Relaxed structures: R-3m KErTe2(10-14) on Fd-3m Si(110)

3 cells of KErTe2(10-14) on 6 of Si(110), with [20-2-1] along [1-1-1]; the film is strained by +0.1% and −1.9% in the plane and +0.6% along its normal. The learned potential PET-MAD placed the film on the substrate, for up to three pairs of terminations. DFT then relaxed up to 6 Å on each side of the interface, with the rest of the substrate held and the rest of the film rigid, and the same atoms of each slab alone.

The interface (18 Er, 12 H, 18 K, 144 Si and 36 Te atoms), relaxed in r2SCAN+rVV10:
228
Lattice="7.6806 5.431 0 -7.6806 10.862 0 0 0 56" pbc="T T F"
H 0.008 2.223 7.062
H -1.909 4.58 7.062
H 1.932 4.58 7.062
H 5.772 4.58 7.062
H -3.832 7.654 7.062
H 0.008 7.654 7.062
H 3.848 7.654 7.062
H -5.749 10.012 7.062
H -1.909 10.011 7.062
H 1.932 10.011 7.062
H -3.832 13.085 7.062
H 0.008 13.085 7.062
Si 0.008 1.355 8.279
Si -1.913 5.451 8.278
Si 1.927 5.451 8.278
Si 5.768 5.451 8.278
Si -3.832 6.786 8.279
Si 0.008 6.786 8.279
Si 3.849 6.786 8.279
Si -5.753 10.882 8.278
Si -1.913 10.882 8.278
Si 1.928 10.882 8.278
Si -3.832 12.217 8.279
Si 0.008 12.217 8.279
Si 0.006 2.723 10.178
Si 3.846 2.723 10.178
Si -1.913 4.077 10.177
Si 1.927 4.077 10.177
Si 5.767 4.077 10.177
Si -3.834 8.154 10.178
Si 0.006 8.154 10.178
Si 3.846 8.154 10.178
Si -5.754 9.508 10.177
Si -1.914 9.508 10.177
Si 1.927 9.508 10.177
Si 0.006 13.585 10.178
Si 0.004 1.359 12.09
Si -1.918 5.435 12.092
Si 1.922 5.435 12.092
Si 5.763 5.435 12.092
Si -3.836 6.79 12.09
Si 0.004 6.79 12.09
Si 3.844 6.79 12.09
Si -5.758 10.866 12.092
Si -1.918 10.866 12.092
Si 1.922 10.866 12.092
Si -3.836 12.221 12.09
Si 0.004 12.221 12.09
Si 0 2.716 14.005
Si 3.84 2.716 14.005
Si -1.92 4.073 14.005
Si 1.92 4.073 14.005
Si 5.76 4.073 14.005
Si -3.84 8.147 14.005
Si 0 8.146 14.005
Si 3.84 8.146 14.005
Si -5.76 9.504 14.005
Si -1.92 9.504 14.005
Si 1.92 9.504 14.005
Si 0 13.578 14.005
Si 0 1.358 15.925
Si -1.92 5.431 15.925
Si 1.92 5.431 15.925
Si 5.76 5.431 15.925
Si -3.84 6.789 15.925
Si 0 6.789 15.925
Si 3.84 6.789 15.925
Si -5.76 10.862 15.925
Si -1.92 10.862 15.925
Si 1.92 10.862 15.925
Si -3.84 12.22 15.925
Si 0 12.22 15.925
Si 0 2.716 17.846
Si 3.84 2.715 17.846
Si -1.92 4.073 17.846
Si 1.92 4.073 17.846
Si 5.76 4.073 17.846
Si -3.84 8.147 17.846
Si 0 8.146 17.846
Si 3.84 8.146 17.846
Si -5.76 9.504 17.846
Si -1.92 9.504 17.846
Si 1.92 9.504 17.846
Si 0 13.578 17.846
Si 0 1.358 19.766
Si -1.92 5.431 19.766
Si 1.92 5.431 19.766
Si 5.76 5.431 19.766
Si -3.84 6.789 19.766
Si 0 6.789 19.766
Si 3.84 6.789 19.766
Si -5.76 10.862 19.766
Si -1.92 10.862 19.766
Si 1.92 10.862 19.766
Si -3.84 12.22 19.766
Si 0 12.22 19.766
Si 0 2.716 21.686
Si 3.84 2.715 21.686
Si -1.92 4.073 21.686
Si 1.92 4.073 21.686
Si 5.76 4.073 21.686
Si -3.84 8.147 21.686
Si 0 8.146 21.686
Si 3.84 8.146 21.686
Si -5.76 9.504 21.686
Si -1.92 9.504 21.686
Si 1.92 9.504 21.686
Si 0 13.578 21.686
Si 0 1.358 23.606
Si -1.92 5.431 23.606
Si 1.92 5.431 23.606
Si 5.76 5.431 23.606
Si -3.84 6.789 23.606
Si 0 6.789 23.606
Si 3.84 6.789 23.606
Si -5.76 10.862 23.606
Si -1.92 10.862 23.606
Si 1.92 10.862 23.606
Si -3.84 12.22 23.606
Si 0 12.22 23.606
Si -0.034 2.711 25.543
Si 3.822 2.741 25.493
Si -3.828 8.147 25.525
Si 0.029 8.155 25.537
Si -5.767 9.462 25.466
Si -1.897 9.499 25.535
Si 1.928 9.534 25.543
Si -0.001 13.55 25.534
Si -1.921 14.913 25.508
Si -1.935 4.098 25.553
Si 1.887 4.086 25.575
Si 3.828 8.15 25.552
Si -3.868 12.161 27.304
Si 0.002 1.223 27.383
Si -1.945 5.511 27.439
Si -5.747 10.777 27.366
Si -1.91 10.918 27.423
Si 1.938 10.927 27.438
Si 5.721 5.367 27.484
Si 3.813 6.715 27.494
Si -0.025 6.834 27.503
Si -3.848 6.874 27.497
Si -0.008 12.286 27.527
Si 1.857 5.421 27.572
Si 3.809 8.58 28.845
Si -1.913 14.363 28.883
Si -0.144 2.698 29.193
Si 1.984 3.794 29.339
Si -0.005 8.354 29.312
Si -2.063 9.517 29.295
Si -1.904 4.236 29.409
Si 1.918 9.704 29.442
Si -5.686 9.75 29.438
Si -3.895 13.169 29.407
Si -3.935 8.119 29.49
Si 0.184 13.602 29.496
Te -0.622 1.383 31.455
Te -2.3 10.784 31.638
Er -5.245 11.63 31.641
Te -0.077 7.376 31.729
Te 2.366 4.065 31.925
K 3.483 7.256 31.902
Er -0.673 4.452 32.05
K 0.932 10.982 32.217
K -1.745 14.328 32.21
Er -3.148 7.935 32.26
Te -3.531 5.009 32.606
Te -5.994 8.762 32.597
Te -5.405 11.891 34.996
Te -0.3 4.544 35.144
K 0.617 7.908 35.322
Te -2.799 8.206 35.32
K 3.103 4.301 35.446
K -2.001 11.518 35.393
Er -3.278 5.192 35.515
Er -5.784 8.865 35.497
Er -0.643 1.575 35.582
Te 4.045 7.556 35.621
Te -1.151 14.891 35.642
Te 1.393 11.242 35.709
Te -0.615 1.625 38.532
Te -3.175 5.246 38.532
Te -5.735 8.866 38.532
K 0.206 4.955 38.724
Er 4.049 7.668 38.725
K -2.354 8.576 38.724
Er 1.489 11.289 38.725
K -4.915 12.197 38.724
Er -1.071 14.909 38.725
Te 3.591 4.665 38.917
Te 1.03 8.285 38.917
Te -1.53 11.906 38.917
Te 4.146 7.707 41.796
Te 1.586 11.328 41.796
Te -0.974 14.948 41.796
K -0.154 1.986 41.987
Er 3.69 4.698 41.988
K -2.714 5.606 41.987
Er 1.129 8.319 41.988
K -5.274 9.227 41.987
Er -1.431 11.94 41.988
Te 0.671 5.316 42.18
Te -1.889 8.936 42.18
Te -4.449 12.557 42.18
Te 3.751 4.761 45.114
Te 1.191 8.382 45.114
Te -1.369 12.002 45.114
Te 0.278 2.306 45.315
Er 0.761 5.361 45.293
Te -2.283 5.927 45.315
K 4.56 8.049 45.314
Er -1.799 8.982 45.293
Te -4.843 9.548 45.315
K 2 11.67 45.314
Er -4.359 12.603 45.293
K -0.56 15.291 45.314
Er 0.233 2.275 48.289
Er -2.327 5.896 48.289
Er -4.887 9.516 48.289
Te 0.715 5.33 48.4
Te -1.846 8.95 48.4
Te -4.406 12.571 48.4
K 4.16 5.05 48.661
K 1.6 8.67 48.661
K -0.96 12.291 48.661
Te 5.034 8.383 48.821
Te 2.474 12.004 48.821
Te -0.086 15.625 48.821

The strained slab of R-3m KErTe2(10-14) alone (18 Er, 18 K and 36 Te atoms), relaxed in r2SCAN+rVV10:
72
Lattice="7.6806 5.431 0 -7.6806 10.862 0 0 0 30.24" pbc="T T F"
Te 2.479 3.937 6.693
Te -0.08 7.558 6.696
Te -2.642 11.179 6.694
K 3.385 7.293 6.802
K 0.823 10.912 6.797
K -1.737 14.533 6.797
Te -0.838 1.592 7.134
Te -3.398 5.214 7.133
Te -5.958 8.834 7.134
Er -0.382 4.63 7.254
Er -2.942 8.251 7.255
Er -5.503 11.871 7.255
Er -0.892 1.555 10.219
K 2.994 4.304 10.175
Te -0.428 4.598 10.187
Er -3.452 5.176 10.219
K 0.434 7.925 10.176
Te -2.988 8.219 10.187
Er -6.013 8.796 10.219
K -2.127 11.546 10.175
Te -5.549 11.84 10.187
Te 3.819 7.603 10.392
Te 1.258 11.224 10.392
Te -1.302 14.844 10.392
Te -0.795 1.608 13.302
Te -3.356 5.229 13.302
Te -5.916 8.849 13.302
K 0.025 4.938 13.493
Er 3.868 7.651 13.494
K -2.535 8.559 13.493
Er 1.308 11.272 13.494
K -5.095 12.18 13.493
Er -1.252 14.893 13.494
Te 3.41 4.648 13.686
Te 0.85 8.268 13.686
Te -1.71 11.889 13.686
Te 3.966 7.69 16.565
Te 1.405 11.311 16.565
Te -1.155 14.931 16.565
K -0.334 1.969 16.756
Er 3.509 4.681 16.757
K -2.895 5.589 16.756
Er 0.949 8.302 16.757
K -5.455 9.21 16.756
Er -1.612 11.923 16.757
Te 0.49 5.299 16.95
Te -2.07 8.919 16.95
Te -4.63 12.54 16.95
Te 3.571 4.744 19.884
Te 1.01 8.365 19.884
Te -1.55 11.985 19.884
Te 0.097 2.289 20.085
Er 0.581 5.344 20.063
Te -2.463 5.91 20.085
K 4.38 8.032 20.084
Er -1.98 8.965 20.063
Te -5.023 9.531 20.085
K 1.819 11.653 20.084
Er -4.54 12.586 20.063
K -0.741 15.274 20.084
Er 0.053 2.258 23.059
Er -2.507 5.879 23.059
Er -5.068 9.499 23.059
Te 0.534 5.313 23.17
Te -2.026 8.933 23.17
Te -4.587 12.554 23.17
K 3.98 5.033 23.431
K 1.419 8.653 23.431
K -1.141 12.274 23.431
Te 4.853 8.366 23.59
Te 2.293 11.987 23.59
Te -0.267 15.608 23.59
